Relaxed structures from a DFT study of gaseous FeCp(OH); name: (cyclopentadienyl)(hydroxo)iron

They can include metastable forms and fragments. An ion may have rearranged or come apart. Learned potentials proposed many of the starting structures.

The neutral form of FeCp(OH) (5 C, 1 Fe, 6 H and 1 O atoms, quintet), relaxed in ωB97X-D3(BJ):
13
pbc="F F F"
Fe 0.034 -1.16 -0.022
C 1.205 0.742 0.009
C 0.415 0.742 1.195
C -0.954 0.775 0.814
C -1.019 0.791 -0.605
C 0.316 0.77 -1.11
H 2.295 0.745 -0.037
H 0.794 0.722 2.217
H -1.807 0.771 1.493
H -1.93 0.816 -1.204
H 0.605 0.805 -2.16
O -0.007 -2.961 0.079
H 0.053 -3.559 -0.669

The cation of FeCp(OH) (5 C, 1 Fe, 6 H and 1 O atoms, charge +1, quartet), relaxed in ωB97X-D3(BJ):
13
pbc="F F F"
Fe 0.017 -1.1 -0.102
C 1.202 0.729 -0.034
C 0.404 0.747 1.197
C -0.93 0.762 0.836
C -0.998 0.753 -0.63
C 0.324 0.794 -1.147
H 2.294 0.708 -0.074
H 0.809 0.712 2.21
H -1.791 0.742 1.506
H -1.92 0.757 -1.216
H 0.609 0.829 -2.199
O -0.066 -2.804 0.07
H 0.046 -3.628 -0.417

The anion of FeCp(OH) (5 C, 1 Fe, 6 H and 1 O atoms, charge -1, quartet), relaxed in ωB97X-D3(BJ):
13
pbc="F F F"
Fe 0.153 -1.261 -0.046
C 1.202 0.76 0.023
C 0.404 0.8 1.204
C -0.96 0.833 0.815
C -1.019 0.801 -0.602
C 0.317 0.758 -1.1
H 2.292 0.776 -0.016
H 0.778 0.795 2.23
H -1.818 0.82 1.491
H -1.929 0.795 -1.205
H 0.61 0.776 -2.151
O 0.155 -3.137 0.088
H -0.185 -3.517 -0.729
